Relaxed structures from a DFT study of these cases:
- bis(tert-butylimido)bis(dimethylamido)molybdenum adsorbed on amorphous Ta2O5 with 4.7 OH per nm²
- the reaction O-H* + Mo(NtBu)2(NMe2)2 → O-Mo(NtBu)2(NMe2)* + HNMe2 (Mo(NtBu)2(NMe2)2 = bis(tert-butylimido)bis(dimethylamido)molybdenum) on amorphous Ta2O5 with 4.7 OH per nm²
- the reaction O-H* + Mo(NtBu)2(NMe2)2 → O-Mo(NtBu)(NHtBu)(NMe2)2* (Mo(NtBu)2(NMe2)2 = bis(tert-butylimido)bis(dimethylamido)molybdenum) on amorphous Ta2O5 with 4.7 OH per nm²

They can include metastable forms and reference structures, such as a clean host or a free molecule. Learned potentials proposed many of the starting structures, and made any amorphous part.

A slab (C12H42MoN4O66Ta24), relaxed in r2SCAN+rVV10 with the first 49 atoms held:
149
Lattice="11.1278 0 0 -0.443 11.4116 0 0 0 35" pbc="T T F"
H 3.724 9.519 6
H 2.882 7.387 6.176
O 2.842 9.295 6.318
O 2.924 6.495 6.567
H 0.595 9.244 6.573
H 1.854 0.684 7.546
O 0.745 9.534 7.479
H 6.773 5.905 7.679
O 9.882 7.999 7.74
O 7.698 6.181 7.752
O 4.599 10.292 7.785
O 2.536 0.328 8.125
O 4.84 5.154 8.054
Ta 2.679 9.712 8.248
Ta 3.183 6.081 8.387
O 7.596 0.341 8.471
O 9.711 10.951 8.577
H 5.228 4.592 8.747
O 1.61 5.16 8.701
O 10.525 2.332 8.774
O 10.202 5.142 8.752
Ta 9.133 6.652 8.841
O 3.209 7.957 8.753
Ta 5.841 0.005 9.033
O 1.934 2.64 8.963
Ta 10.502 9.309 9.037
O 4.866 1.625 9.154
Ta 9.224 1.087 9.33
Ta 0.372 3.85 9.551
O 7.918 2.576 9.663
O 1.227 9.526 9.707
Ta 3.028 1.444 9.814
O 8.508 8.423 9.819
O 3.427 10.754 9.916
O -0.254 7.551 10.128
O 3.652 5.792 10.381
O 8.093 5.994 10.474
O 5.946 4.169 10.618
O 5.814 10.594 10.649
Ta 7.89 4.029 10.814
O 9.86 3.814 10.904
O 9.649 0.663 11.041
O 5.704 8.032 10.97
O 10.435 9.963 11.014
O 1.763 1.004 11.234
O 3.557 2.826 11.165
O 1.224 3.877 11.188
Ta 7.494 7.897 11.373
O 2.809 8.551 11.393
Ta 0.81 8.437 11.544
Ta 4.333 4.62 11.554
Ta 4.378 9.51 11.614
Ta 0.22 0.001 12.219
O 1.233 6.769 12.422
O -0.043 2.036 12.543
O 7.71 9.409 12.459
O 3.754 11.187 12.514
O 8.008 3.521 12.595
Ta 1.957 2.708 12.708
O 10.219 8.103 12.722
O 0.998 9.997 12.715
O 5.364 5.571 12.863
Ta 10.044 3.591 12.986
O 2.934 4.578 12.961
O 9.981 5.434 12.975
O 7.705 6.833 12.988
O 4.814 8.992 13.356
O 3.558 2.243 13.675
O 9.682 11.115 13.692
O 1.585 0.868 13.776
O 0.805 3.917 13.844
Ta 1.739 5.819 14.008
Ta 3.419 0.328 14.075
Ta 9.657 7.005 14.074
O 3.099 7.098 14.231
Ta 8.19 10.136 14.163
O 6.642 11.214 14.232
Ta 6.465 6.002 14.323
O 9.446 3.164 14.752
O 0.147 6.644 14.926
O 8.666 8.475 14.967
O 2.84 10.007 14.972
O 8.31 5.682 15.113
Ta 3.98 8.506 15.145
O 6.198 4.376 15.271
O 5.681 7.307 15.301
O 4.715 0.732 15.502
Ta 7.965 3.754 15.789
O 2.309 5.273 15.849
Ta 6.453 0.293 16.031
O 7.239 1.998 16
O 7.964 10.728 16.163
H 1.737 4.658 16.316
O 5.281 9.714 16.263
H 2.892 6.865 16.705
O 3.291 7.758 16.767
H 5.828 9.17 16.839
H 8.323 10.236 16.904
H 4.759 3.395 17.018
H 4.952 5.765 17.227
H 8.615 6.835 17.445
O 8.408 4.032 17.51
O 6.495 0.246 17.968
C 4.909 3.298 18.1
H 9.575 8.158 18.127
H 10.486 5.251 18.203
H 5.353 2.321 18.297
C 5.183 5.686 18.292
C 8.804 7.416 18.348
H 8.839 2.216 18.428
H 7.071 0.873 18.452
H 10.198 0.457 18.557
H 3.928 3.342 18.59
N 5.751 4.383 18.587
H 5.869 6.48 18.574
H 7.885 7.935 18.635
H 4.242 5.821 18.84
H 0.244 6.606 18.928
C 10.612 5.842 19.109
H 8.346 10.917 19.074
N 8.321 2.178 19.303
C 9.621 0.121 19.423
Mo 7.44 4.007 19.443
C 9.286 6.507 19.489
N 8.27 5.497 19.696
H -0.175 5.189 19.915
H 10.915 2.468 20.011
H 9.828 10.914 20.045
C 9.088 1.314 20.228
H 5.458 2.186 20.591
H 10.159 8.114 20.628
C 10.267 2.102 20.811
C 9.435 7.312 20.783
H 7.318 0.302 20.956
H 8.481 7.755 21.075
N 6.789 3.678 21.257
C 8.211 0.786 21.357
H 9.898 2.964 21.374
H 10.865 1.479 21.482
C 5.639 2.82 21.46
H 4.742 3.43 21.635
H 9.794 6.678 21.595
H 8.768 0.051 21.942
H 7.907 1.589 22.026
H 5.776 2.162 22.327
H 7.975 5.068 22.269
C 7.205 4.329 22.478
H 6.351 4.828 22.955
H 7.602 3.603 23.202

A slab (C12H42MoN4O66Ta24), relaxed in r2SCAN+rVV10 with the first 49 atoms held:
149
Lattice="11.1278 0 0 -0.443 11.4116 0 0 0 35" pbc="T T F"
H 3.724 9.519 6
H 2.882 7.387 6.176
O 2.842 9.295 6.318
O 2.924 6.495 6.567
H 0.595 9.244 6.573
H 1.854 0.684 7.546
O 0.745 9.534 7.479
H 6.773 5.905 7.679
O 9.882 7.999 7.74
O 7.698 6.181 7.752
O 4.599 10.292 7.785
O 2.536 0.328 8.125
O 4.84 5.154 8.054
Ta 2.679 9.712 8.248
Ta 3.183 6.081 8.387
O 7.596 0.341 8.471
O 9.711 10.951 8.577
H 5.228 4.592 8.747
O 1.61 5.16 8.701
O 10.525 2.332 8.774
O 10.202 5.142 8.752
Ta 9.133 6.652 8.841
O 3.209 7.957 8.753
Ta 5.841 0.005 9.033
O 1.934 2.64 8.963
Ta 10.502 9.309 9.037
O 4.866 1.625 9.154
Ta 9.224 1.087 9.33
Ta 0.372 3.85 9.551
O 7.918 2.576 9.663
O 1.227 9.526 9.707
Ta 3.028 1.444 9.814
O 8.508 8.423 9.819
O 3.427 10.754 9.916
O -0.254 7.551 10.128
O 3.652 5.792 10.381
O 8.093 5.994 10.474
O 5.946 4.169 10.618
O 5.814 10.594 10.649
Ta 7.89 4.029 10.814
O 9.86 3.814 10.904
O 9.649 0.663 11.041
O 5.704 8.032 10.97
O 10.435 9.963 11.014
O 1.763 1.004 11.234
O 3.557 2.826 11.165
O 1.224 3.877 11.188
Ta 7.494 7.897 11.373
O 2.809 8.551 11.393
Ta 4.328 4.604 11.549
Ta 0.814 8.422 11.544
Ta 4.374 9.523 11.606
Ta -0.192 11.401 12.21
O 1.23 6.739 12.386
O 7.718 9.413 12.46
O 3.782 11.235 12.511
O -0.045 2.021 12.569
O 7.98 3.498 12.57
Ta 1.931 2.731 12.721
O 10.233 8.093 12.737
O 1.005 9.979 12.716
O 5.379 5.461 12.917
Ta 10.006 3.567 12.994
O 2.91 4.622 12.951
O 9.93 5.419 13.01
O 7.691 6.836 13.007
O 4.82 9.025 13.343
O 3.557 2.342 13.722
O 9.738 11.098 13.705
O 1.659 0.877 13.754
O 0.767 3.927 13.826
Ta 1.739 5.85 14.016
Ta 3.517 0.424 14.084
Ta 9.657 7.003 14.09
Ta 8.225 10.157 14.15
O 2.97 7.276 14.246
O 6.764 11.349 14.237
Ta 6.485 5.949 14.346
O 9.334 3.138 14.709
O 0.157 6.601 14.952
O 8.67 8.486 14.969
Ta 3.996 8.582 15.143
O 2.922 10.142 15.051
O 8.332 5.726 15.166
O 5.632 7.258 15.25
O 4.895 0.855 15.449
O 6.335 4.344 15.38
O 2.418 5.151 15.745
H 3.084 4.457 15.794
Ta 8.111 3.857 16.006
Ta 6.599 0.408 16.052
O 5.455 9.74 16.104
O 8.032 10.749 16.163
O 7.46 2.073 16.298
H 10.373 1.115 16.382
H 6.137 9.141 16.43
H 0.867 0.414 16.49
H 0.659 2.174 16.452
H 10.648 4.434 16.538
C 0.233 1.24 16.827
H 3.054 6.947 16.83
O 3.405 7.852 16.817
H 8.442 10.3 16.907
O 9.798 4.384 16.991
H 0.329 6.749 17.55
H 6.508 6.067 17.761
H 8.275 6.297 17.834
O 6.401 0.175 17.962
H 5.57 3.804 17.99
N 7.634 4.284 18.084
H 1.9 4.894 18.241
C 7.434 5.746 18.254
H 5.508 10.826 18.337
C 0.155 1.251 18.359
H -0.251 10.49 18.474
H 1.95 2.442 18.56
H 6.607 2.515 18.63
C 6.447 3.591 18.614
C 0.401 7.159 18.559
H 1.225 7.878 18.574
H 9.246 11.216 18.57
H 2.222 0.694 18.676
N 10.358 2.276 18.767
H 10.598 7.682 18.791
C 1.544 1.507 18.948
C 10.291 11.323 18.871
Mo 9.597 3.814 19.119
C 1.948 5.306 19.252
H 2.795 5.996 19.3
H 7.35 5.989 19.32
N 10.654 5.143 19.54
H 6.242 3.936 19.632
C 0.649 6.043 19.583
H 1.493 1.575 20.036
H 2.114 4.492 19.96
H 10.326 11.286 19.962
H 8.336 1.433 20.377
N 8.662 3.459 20.804
C 0.723 6.634 20.997
H 1.557 7.335 21.066
C 8.117 2.164 21.153
H -0.199 7.168 21.235
H 7.027 2.206 21.283
H 8.916 5.382 21.588
H 0.866 5.842 21.734
C 8.403 4.451 21.824
H 7.327 4.66 21.925
H 8.547 1.815 22.104
H 8.753 4.094 22.804
